Relaxed crystal structures

CsCaI3 (Cmcm), relaxed in r2SCAN+rVV10:
{"group": "Cmcm", "cell": {"a": 4.608, "b": 15.478, "c": 12.059}, "sites": [["Ca", "4a", 0, 0, 0], ["Cs", "4c", 0, 0.2522, 0.25], ["I", "4c", 0, 0.9512, 0.25], ["I", "8f", 0, 0.3654, 0.5412]]}

KCaI2Br (Cmcm), relaxed in r2SCAN+rVV10:
{"group": "Cmcm", "cell": {"a": 4.517, "b": 14.934, "c": 10.847}, "sites": [["Ca", "4a", 0, 0, 0], ["K", "4c", 0, 0.2706, 0.25], ["Br", "4c", 0, 0.9321, 0.25], ["I", "8f", 0, 0.3615, 0.5587]]}

CsCaICl2 (Cmcm), relaxed in r2SCAN+rVV10:
{"group": "Cmcm", "cell": {"a": 4.119, "b": 13.995, "c": 11.975}, "sites": [["Ca", "4a", 0, 0, 0], ["Cs", "4c", 0, 0.2288, 0.25], ["I", "4c", 0, 0.952, 0.25], ["Cl", "8f", 0, 0.3715, 0.5335]]}

KCaIBr2 (Cmcm), relaxed in r2SCAN+rVV10:
{"group": "Cmcm", "cell": {"a": 4.257, "b": 13.714, "c": 11.662}, "sites": [["Ca", "4a", 0, 0, 0], ["K", "4c", 0, 0.2264, 0.25], ["I", "4c", 0, 0.926, 0.25], ["Br", "8f", 0, 0.3638, 0.5554]]}

KCaICl2 (Cmcm), relaxed in r2SCAN+rVV10:
{"group": "Cmcm", "cell": {"a": 4.08, "b": 13.13, "c": 11.676}, "sites": [["Ca", "4a", 0, 0, 0], ["K", "4c", 0, 0.2103, 0.25], ["I", "4c", 0, 0.9217, 0.25], ["Cl", "8f", 0, 0.3692, 0.5579]]}

RbCaICl2 (Cmcm), relaxed in r2SCAN+rVV10:
{"group": "Cmcm", "cell": {"a": 4.107, "b": 13.468, "c": 11.825}, "sites": [["Ca", "4a", 0, 0, 0], ["Rb", "4c", 0, 0.2179, 0.25], ["I", "4c", 0, 0.9351, 0.25], ["Cl", "8f", 0, 0.3697, 0.5468]]}

NaCaIBr2 (Cmcm), relaxed in r2SCAN+rVV10:
{"group": "Cmcm", "cell": {"a": 4.119, "b": 13.51, "c": 11.266}, "sites": [["Ca", "4a", 0, 0, 0], ["Na", "4c", 0, 0.2233, 0.25], ["I", "4c", 0, 0.9019, 0.25], ["Br", "8f", 0, 0.3639, 0.5742]]}

NaCaIBr2 (Cmcm), relaxed in r2SCAN:
{"group": "Cmcm", "cell": {"a": 4.154, "b": 13.729, "c": 11.337}, "sites": [["Ca", "4a", 0, 0, 0], ["Na", "4c", 0, 0.2246, 0.25], ["I", "4c", 0, 0.9008, 0.25], ["Br", "8f", 0, 0.3666, 0.575]]}

RbCaICl2 (Cmcm), relaxed in r2SCAN:
{"group": "Cmcm", "cell": {"a": 4.144, "b": 13.808, "c": 11.878}, "sites": [["Ca", "4a", 0, 0, 0], ["Rb", "4c", 0, 0.2172, 0.25], ["I", "4c", 0, 0.9321, 0.25], ["Cl", "8f", 0, 0.3739, 0.5496]]}

NaCaIBr2 (P-1), relaxed in r2SCAN+rVV10:
{"group": "P-1", "cell": {"a": 7.953, "b": 7.994, "c": 8.295, "alpha": 54.26, "beta": 55.09, "gamma": 55.95}, "sites": [["Na", "2i", 0.3378, 0.3824, 0.3301], ["Ca", "2i", 0.1425, 0.1621, 0.1677], ["I", "2i", 0.5812, 0.9348, 0.2408], ["Br", "2i", 0.2374, 0.5633, 0.9464], ["Br", "2i", 0.9477, 0.2415, 0.55]]}

NaCaIBr2 (C2/m), relaxed in r2SCAN+rVV10:
{"group": "C2/m", "cell": {"a": 7.251, "b": 13.464, "c": 7.253, "beta": 105.86}, "sites": [["Ca", "4g", 0, 0.1671, 0], ["Na", "4h", 0, 0.6677, 0.5], ["I", "4i", 0.2364, 0, 0.2555], ["Br", "8j", 0.2468, 0.3121, 0.2424]]}
